Relaxed structures from a DFT study of an ordered monolayer of the phosphonic acid C8H19O3P (R-PO(OH)2 → RPO3H* + ½ H2, R = octyl) on bare W(110)

They can include metastable forms, forms that only their symmetry keeps from distorting, and reference structures, such as a clean host or a free molecule. Many lattices were held, and may come from another functional. Learned potentials proposed many of the starting structures, and made any amorphous part.

A slab (8 C, 18 H, 3 O, 1 P and 12 W atoms), relaxed in rev-vdW-DF2 with the first 6 atoms held:
42
Lattice="0.9126 5.1624 0 -3.6504 2.5812 0 0 0 42" pbc="T T F"
W -1.825 1.291 1
W -2.738 3.872 1
W 0 3.872 1
W 0 0 3.235
W -0.913 2.581 3.235
W -1.825 5.162 3.235
W -2.739 3.871 5.489
W 0 3.873 5.474
W -0.913 6.452 5.486
W -3.642 2.586 7.725
W -0.91 2.591 7.676
W -1.829 5.162 7.664
O -0.785 2.624 9.919
O -3.605 2.762 9.887
O -1.954 4.839 10.023
H -1.241 4.108 10.109
P 0.248 1.606 10.397
C -3.374 4.111 12.202
H -0.041 4.923 12.322
H -2.416 3.63 12.474
H 0.324 2.566 12.586
H -0.936 6.421 12.589
C -0.892 0.749 12.815
C -0.719 0.563 14.324
H -1.005 3.929 14.445
H -3.394 2.654 14.513
H -0.656 1.552 14.819
H -1.889 5.407 14.842
C -0.914 4.898 14.976
C -0.67 4.632 16.462
H -1.885 2.845 16.571
H 0.304 4.118 16.582
H -2.739 4.321 17.026
H -0.566 5.596 16.997
C -1.767 3.798 17.124
C -1.498 3.492 18.598
H -0.526 2.972 18.688
H -1.816 6.855 18.706
H 0.083 0.59 19.215
C -2.598 2.648 19.241
H -1.383 4.441 19.155
H -2.371 2.415 20.293

A slab (8 C, 18 H, 3 O, 1 P and 12 W atoms), relaxed in rev-vdW-DF2 with the first 6 atoms held:
42
Lattice="0.9126 5.1624 0 -3.6504 2.5812 0 0 0 42" pbc="T T F"
W -1.825 1.291 1
W -2.738 3.872 1
W 0 3.872 1
W 0 0 3.235
W -0.913 2.581 3.235
W -1.825 5.162 3.235
W -2.737 3.874 5.46
W 0.002 3.876 5.496
W -0.915 6.448 5.497
W -0.915 2.584 7.587
W 0.004 0.025 7.734
W -1.832 5.139 7.76
O -3.52 2.549 9.89
O -2.035 5.203 9.877
H -0.72 1.079 10.592
P -1.982 6.521 10.658
O -1.396 1.697 11.053
H -0.315 3.7 11.847
C -2.919 6.39 12.182
H -2.486 4.296 12.528
H 0.811 4.782 12.702
C -2.546 5.233 13.113
H -1.542 5.4 13.545
H -0.916 2.296 13.761
C 0.067 2.496 14.227
H -3.119 3.015 14.713
H -0.04 3.461 14.762
C -3.265 3.978 15.239
H -2.299 4.196 15.735
H -0.754 6.164 15.789
C -0.709 1.238 16.295
H -0.872 2.21 16.799
H 0.67 4.357 16.843
C 0.496 5.329 17.345
H -1.569 4.944 17.847
H -3.12 2.989 17.866
C -0.624 5.175 18.374
H -0.792 6.146 18.875
H -0.197 3.113 18.954
C -0.346 4.1 19.423
H 0.566 4.332 19.998
H -1.177 4.01 20.14

A slab (8 C, 18 H, 3 O, 1 P and 12 W atoms), relaxed in rev-vdW-DF2 with the first 6 atoms held:
42
Lattice="0.9126 5.1624 0 -3.6504 2.5812 0 0 0 42" pbc="T T F"
W -1.825 1.291 1
W -2.738 3.872 1
W 0 3.872 1
W 0 0 3.235
W -0.913 2.581 3.235
W -1.825 5.162 3.235
W -2.738 3.872 5.485
W 0.003 3.875 5.48
W -0.916 6.449 5.482
W -0.915 2.585 7.631
W -3.644 2.591 7.728
W -1.826 5.157 7.711
O -3.597 2.832 9.887
O -1.918 4.901 9.941
O -0.814 2.601 9.974
H -0.793 3.603 10.114
P -3.232 4.227 10.387
C -3.21 4.168 12.192
H 0.136 4.975 12.326
H -2.244 3.702 12.465
H -1.679 1.301 12.598
H -3.169 5.207 12.569
C -0.717 0.8 12.818
C -0.534 0.618 14.325
H -3.203 2.717 14.51
H -0.801 3.973 14.459
H -0.476 1.609 14.819
H -1.699 5.445 14.849
C -0.719 4.946 14.984
C -0.471 4.692 16.471
H -1.666 2.892 16.598
H 0.508 4.188 16.595
H -2.538 4.365 17.032
H -0.375 5.662 16.999
C -1.56 3.854 17.14
C -1.295 3.57 18.619
H -0.317 3.063 18.721
H -1.587 6.917 18.75
H -3.366 3.23 19.222
H -1.194 4.527 19.164
C -2.388 2.722 19.268
H -2.168 2.513 20.326

A slab (16 C, 36 H, 6 O, 2 P and 28 W atoms), relaxed in rev-vdW-DF2 with the first 14 atoms held:
88
Lattice="4.563 10.3248 0 -3.6504 2.5812 0 0 0 42" pbc="T T F"
W -1.825 1.291 1
W -2.738 3.872 1
W 0 3.872 1
W -0.913 6.453 1
W 1.825 6.453 1
W 0.913 9.034 1
W 3.65 9.034 1
W 0 0 3.235
W -0.913 2.581 3.235
W -1.825 5.162 3.235
W 0.913 5.162 3.235
W 0 7.744 3.235
W 2.738 7.744 3.235
W 1.825 10.325 3.235
W -2.738 3.873 5.486
W 0.001 3.869 5.455
W -0.915 6.449 5.493
W 1.822 6.452 5.501
W 0.912 9.036 5.476
W 3.649 9.033 5.496
W 2.738 11.614 5.502
W -1.829 5.161 7.607
W -3.64 2.592 7.693
W -0.897 2.599 7.687
W 2.729 7.743 7.665
W 0.007 7.76 7.677
W 1.83 10.329 7.733
W 0.897 5.135 7.754
O -3.514 2.613 9.916
O 0.918 5.342 9.895
O 0.098 7.794 9.862
O 1.862 10.492 9.909
H -0.358 1.463 10.146
O -1.048 2.221 10.097
O 2.545 7.383 10.177
H -0.415 9.202 10.184
P 1.075 6.762 10.433
P 2.057 11.91 10.437
H -1.379 6.54 11.836
H -0.589 4.999 12.161
C 0.761 6.692 12.205
C 1.99 11.888 12.241
H 3.486 9.059 12.275
C -0.616 6.059 12.476
H 0.737 10.147 12.502
H -2.507 2.618 12.57
H 0.806 7.727 12.591
H 2.901 11.381 12.612
H 1.568 6.125 12.701
C 0.723 11.217 12.782
H 0.493 3.43 13.605
C -1.022 6.166 13.946
H -2.372 4.474 13.984
H -1.034 7.234 14.247
C 1.263 2.968 14.253
H 2.082 8.555 14.285
C 0.577 11.36 14.298
H -0.252 5.688 14.582
H 2.961 7.046 14.556
H 4.225 9.854 14.565
C 2.951 8.122 14.82
H 1.46 10.923 14.804
H -1.275 2.96 15.439
C 0.868 3.12 15.722
H -0.481 1.429 15.822
H 0.859 4.196 15.987
C -0.487 2.508 16.074
H 0.579 8.022 16.199
C 2.724 8.268 16.323
H -2 5.244 16.359
H 1.458 6.528 16.538
H 2.706 9.343 16.588
C 1.424 7.608 16.784
H -0.072 10.414 16.876
H -3.016 2.466 17.281
C -0.86 2.681 17.548
H 2.374 11.286 17.735
H -0.878 3.76 17.79
C -2.206 2.051 17.903
H -1.023 7.461 18.126
H -0.065 2.242 18.178
C 1.132 7.777 18.274
H -0.099 5.993 18.519
H 1.072 8.855 18.514
C -0.161 7.08 18.7
H 1.981 7.381 18.862
H -2.472 2.22 18.958
H -0.375 7.229 19.769

A slab (16 C, 36 H, 6 O, 2 P and 28 W atoms), relaxed in rev-vdW-DF2 with the first 14 atoms held:
88
Lattice="4.563 10.3248 0 -3.6504 2.5812 0 0 0 42" pbc="T T F"
W -1.825 1.291 1
W -2.738 3.872 1
W 0 3.872 1
W -0.913 6.453 1
W 1.825 6.453 1
W 0.913 9.034 1
W 3.65 9.034 1
W 0 0 3.235
W -0.913 2.581 3.235
W -1.825 5.162 3.235
W 0.913 5.162 3.235
W 0 7.744 3.235
W 2.738 7.744 3.235
W 1.825 10.325 3.235
W -1.822 1.296 5.506
W -2.742 3.869 5.507
W 0.003 3.865 5.462
W -0.91 6.45 5.493
W 1.825 6.45 5.501
W 0.912 9.037 5.481
W 3.649 9.04 5.462
W -1.826 5.169 7.604
W 1.821 10.317 7.602
W -0.879 2.608 7.749
W 0.912 5.151 7.748
W 0.011 7.756 7.691
W 2.75 7.753 7.675
W 4.527 10.295 7.764
O -1.017 2.718 9.926
O 0.954 5.349 9.898
O 0.146 7.79 9.898
O 0.994 12.674 9.868
O 2.603 7.388 10.128
H -0.364 9.2 10.163
P 1.14 6.759 10.448
H 0.291 2.194 10.675
P -2.361 2.826 10.683
O -2.61 4.306 11.188
H 2.702 11.133 11.731
C -2.19 1.783 12.138
H -1.156 6.33 12.054
C 0.977 6.701 12.242
H -0.194 4.893 12.331
H 3.922 9.049 12.326
C -0.299 5.948 12.638
H 0.97 7.747 12.604
H -1.35 2.172 12.743
H 1.878 6.217 12.662
C 1.109 11.931 12.984
H 4.477 10.314 13.445
H 1.585 9.914 13.588
H 0.945 2.946 13.86
C -0.62 6.031 14.129
C 1.316 10.875 14.071
H -1.678 4.15 14.257
H -0.778 7.09 14.418
H 2.871 7.83 14.361
C -1.859 5.215 14.502
H 0.249 5.679 14.723
H 2.191 11.152 14.691
C 0.105 10.664 14.978
H 0.576 8.62 15.504
H 3.505 9.034 15.487
H -0.684 2.226 15.696
C -2.256 5.339 15.972
C 0.329 9.568 16.019
H 0.365 0.857 16.095
H 1.195 3.821 16.209
C 0.168 1.921 16.337
H 1.894 6.503 16.35
H -1.403 5.039 16.614
H 1.22 9.82 16.624
C 2.79 6.763 16.95
H -0.366 7.308 17.468
H 2.541 7.711 17.465
H 2.226 11.816 17.554
C -0.24 2.039 17.806
H -0.445 3.1 18.042
C -0.613 8.251 17.989
H 3.292 10.447 17.954
C -1.461 1.191 18.155
H 0.614 1.746 18.445
H 0.945 5.177 18.364
H 0.285 8.512 18.58
C 1.854 5.444 18.928
H -1.736 1.287 19.217
H 1.627 6.354 19.507
H -1.596 7.212 19.643

A slab (16 C, 36 H, 6 O, 2 P and 28 W atoms), relaxed in rev-vdW-DF2 with the first 14 atoms held:
88
Lattice="-9.1259 2.5812 0 -0.9126 -5.1624 0 0 0 42" pbc="T T F"
W -2.738 -3.872 1
W -9.126 -1.291 1
W -6.388 -1.291 1
W -3.65 -1.291 1
W -0.913 -1.291 1
W -7.301 1.291 1
W -4.563 1.291 1
W -7.301 -2.581 3.235
W -4.563 -2.581 3.235
W -1.825 -2.581 3.235
W -8.213 0 3.235
W -5.476 0 3.235
W -2.738 0 3.235
W 0 0 3.235
W -5.476 -3.869 5.483
W -2.743 -3.865 5.483
W -9.13 -1.284 5.489
W -6.395 -1.286 5.5
W -3.647 -1.292 5.488
W -0.903 -1.294 5.483
W -7.293 1.287 5.484
W -9.115 2.562 7.614
W -4.563 -2.588 7.675
W -1.836 -2.641 7.736
W -7.298 -2.545 7.681
W -2.724 -0.05 7.65
W -8.241 0.037 7.749
W -5.484 0.017 7.691
O -1.956 -3.166 9.859
O -8.129 0.028 9.916
O -5.523 -0.048 9.911
O -4.489 -2.656 9.985
O -2.817 0.073 9.999
H -6.055 -2.635 10.145
O -6.988 -2.22 10.081
H -3.815 -0.095 10.107
P -3.319 -3.554 10.409
P -6.862 -0.628 10.427
H -1.745 -1.981 12.139
C -3.128 -3.639 12.201
C -6.773 -0.586 12.231
H -5.558 1.203 12.219
H -2.438 -4.488 12.362
H -6.011 -1.341 12.501
H -7.737 -0.947 12.63
H -4.091 -3.918 12.666
H -7.222 1.483 12.733
C -2.534 -2.362 12.811
C -6.378 0.774 12.823
H -3.309 -1.573 12.866
H -1.182 -3.424 14.111
H -0.529 -0.984 14.104
H -5.507 -2.803 14.171
C -1.938 -2.619 14.197
H -5.128 -0.13 14.326
C -5.914 0.651 14.277
C -1.281 -1.385 14.813
C -6.262 -3.219 14.867
H -2.718 -3.008 14.881
H -7.06 -2.454 14.939
H -2.037 -0.584 14.941
H -6.743 0.279 14.911
H -8.983 0.104 16.019
H -9.219 -2.629 16.053
H -4.268 -1.725 16.094
H -3.909 0.965 16.14
C -5.607 -3.421 16.233
C -0.606 -1.672 16.154
C -4.988 -2.153 16.82
C -9.053 2.132 16.768
H -1.586 -4.805 16.907
H -1.354 -2.074 16.865
H -5.438 1.332 16.944
H -5.773 -1.383 16.951
H -3.482 -3.144 18.009
H -7.83 -1.692 18.004
H -7.628 1.03 17.962
H -2.955 -0.654 18.055
C -8.366 1.842 18.103
C -4.278 -2.389 18.153
C -8.59 -2.092 18.696
C -3.68 -1.115 18.748
H -9.113 1.451 18.818
H -4.991 -2.835 18.871
H -9.316 -1.286 18.889
H -4.463 -0.366 18.949
H -8.087 -2.325 19.648
H -3.157 -1.315 19.696

A slab (8 C, 18 H, 3 O, 1 P and 16 W atoms), relaxed in rev-vdW-DF2 with the first 8 atoms held:
46
Lattice="3.6504 5.1624 0 -3.6504 2.5812 0 0 0 42" pbc="T T F"
W -1.825 1.291 1
W 0.913 1.291 1
W 0 3.872 1
W 2.738 3.872 1
W 0 0 3.235
W -0.913 2.581 3.235
W 1.825 2.581 3.235
W 0.913 5.162 3.235
W -2.73 3.881 5.514
W -0.006 3.864 5.514
W 2.738 3.875 5.465
W 1.825 6.448 5.467
W 3.639 5.148 7.619
W 0.925 5.17 7.611
W -0.936 2.533 7.743
W 1.851 2.626 7.78
O -0.997 2.615 9.904
O -1.687 5.086 9.893
H -0.262 1.404 10.533
P -1.75 3.748 10.639
O 0.401 0.7 10.871
H 1.022 4.298 11.597
H 0.116 5.752 12.041
C -1.022 3.921 12.272
C 0.299 4.701 12.331
H -0.89 2.894 12.661
H -1.78 4.402 12.915
H 2.841 5.385 13.219
C 0.88 4.625 13.747
H -1.913 1.432 13.902
H 1.17 3.579 13.965
C 2.073 5.543 14
H 0.082 4.867 14.478
H -2.674 3.602 14.947
C 2.686 5.336 15.387
H -0.603 6.874 15.473
H -0.18 2.177 15.625
C 0.18 1.133 15.709
H 1.894 5.444 16.156
H -0.901 4.35 16.678
C -2.867 3.5 17.098
H -2.51 2.456 17.181
H 1.587 2.931 17.359
C -1.722 4.464 17.407
H -0.012 1.029 17.859
H -1.303 4.293 18.41

A slab (8 C, 18 H, 3 O, 1 P and 16 W atoms), relaxed in rev-vdW-DF2 with the first 8 atoms held:
46
Lattice="3.6504 5.1624 0 -3.6504 2.5812 0 0 0 42" pbc="T T F"
W -1.825 1.291 1
W 0.913 1.291 1
W 0 3.872 1
W 2.738 3.872 1
W 0 0 3.235
W -0.913 2.581 3.235
W 1.825 2.581 3.235
W 0.913 5.162 3.235
W -1.822 1.292 5.465
W 0.908 1.289 5.467
W 0.006 3.883 5.514
W -0.918 6.445 5.514
W 0.004 0.016 7.611
W -0.922 2.567 7.618
W 1.787 2.544 7.745
W 0.947 5.203 7.778
O -1.762 5.1 9.907
O 0.797 5.273 9.892
H 0.501 2.814 10.543
P -0.443 4.774 10.643
O -0.379 3.207 10.889
H 2.791 4.998 11.585
H -2.833 2.059 12.026
C -0.52 5.532 12.271
C -0.233 7.039 12.32
H -1.529 5.311 12.666
H 0.193 4.986 12.914
H -0.45 1.924 13.197
C 3.154 4.985 13.734
H -2.588 3.881 13.882
C -0.04 1.258 13.981
H 2.072 4.902 13.957
H 0.006 6.902 14.466
H -0.29 3.881 14.915
C -0.441 1.771 15.366
H -1.545 1.763 15.451
H 1.183 3.181 15.602
C 0.078 3.172 15.682
H -0.074 1.064 16.137
H -0.17 5.811 16.636
H -1.434 3.673 17.144
C -0.33 3.677 17.067
H 1.305 5.099 17.328
C 0.204 5.077 17.371
H 0.032 2.967 17.834
H -0.101 5.422 18.372

A slab (8 C, 18 H, 3 O, 1 P and 16 W atoms), relaxed in rev-vdW-DF2 with the first 8 atoms held:
46
Lattice="-5.4756 0 0 -0.9126 -5.1624 0 0 0 42" pbc="T T F"
W -5.476 -3.872 1
W -2.738 -3.872 1
W -3.65 -1.291 1
W -0.913 -1.291 1
W -4.563 -2.581 3.235
W -1.825 -2.581 3.235
W -2.738 0 3.235
W 0 0 3.235
W -5.462 -3.884 5.488
W -2.742 -3.862 5.483
W -3.656 -1.287 5.487
W -0.911 -1.287 5.494
W -1.819 -2.591 7.598
W -0.931 -5.14 7.653
W -4.554 -2.587 7.74
W -2.732 -0.024 7.752
O -4.54 -2.35 9.91
O -2.763 -0.372 9.873
H -5.843 -4.174 10.142
O -6.167 -5.109 10.254
P -4.031 -1.007 10.453
H -2.97 -3.266 11.846
H -1.719 -2.021 11.932
C -3.735 -1.267 12.21
C -2.665 -2.358 12.399
H -4.69 -1.564 12.68
H -3.421 -0.31 12.664
H -1.781 -4.734 13.498
H -5.935 -3.567 13.609
C -2.43 -2.705 13.869
C -1.432 -3.846 14.063
H -3.395 -2.983 14.337
H -2.079 -1.807 14.415
H -5.131 -1.091 15.186
H -4.726 -5.08 15.309
C -1.225 -4.218 15.531
C -4.793 -0.196 15.747
H -2.2 -4.496 15.977
H -0.883 -3.325 16.091
H -3.909 -2.611 16.899
H -2.602 -1.416 17.029
C -4.602 -0.566 17.219
C -3.593 -1.694 17.425
H -5.579 -0.856 17.649
H -5.191 -4.831 17.778
H -3.471 -1.943 18.49

A slab (8 C, 18 H, 3 O, 1 P and 16 W atoms), relaxed in rev-vdW-DF2 with the first 8 atoms held:
46
Lattice="3.6504 5.1624 0 -3.6504 2.5812 0 0 0 42" pbc="T T F"
W -1.825 1.291 1
W 0.913 1.291 1
W 0 3.872 1
W 2.738 3.872 1
W 0 0 3.235
W -0.913 2.581 3.235
W 1.825 2.581 3.235
W 0.913 5.162 3.235
W -1.822 1.292 5.465
W 0.908 1.289 5.466
W 0.006 3.882 5.514
W -0.918 6.445 5.514
W 0.004 0.016 7.611
W -0.922 2.567 7.618
W 1.788 2.543 7.746
W 0.947 5.203 7.778
O -1.762 5.098 9.909
O 0.797 5.273 9.89
H 0.502 2.811 10.543
P -0.441 4.771 10.642
O -0.378 3.205 10.887
H 2.747 4.985 11.602
H -2.861 2.078 12.004
C -0.508 5.524 12.272
C -0.25 7.036 12.321
H -1.505 5.282 12.684
H 0.227 4.99 12.9
H -0.527 1.911 13.211
C 3.159 4.97 13.743
H -2.63 3.917 13.854
C -0.076 1.257 13.982
H 2.087 4.851 13.995
H 0.052 6.903 14.458
H -0.359 3.866 14.924
C -0.458 1.752 15.378
H -1.559 1.715 15.489
H 1.135 3.2 15.601
C 0.031 3.166 15.69
H -0.055 1.053 16.137
H -0.247 5.796 16.639
C -0.379 3.662 17.077
H -1.482 3.637 17.159
C 0.129 5.071 17.381
H 1.231 5.11 17.351
H 0 2.958 17.841
H -0.192 5.415 18.376
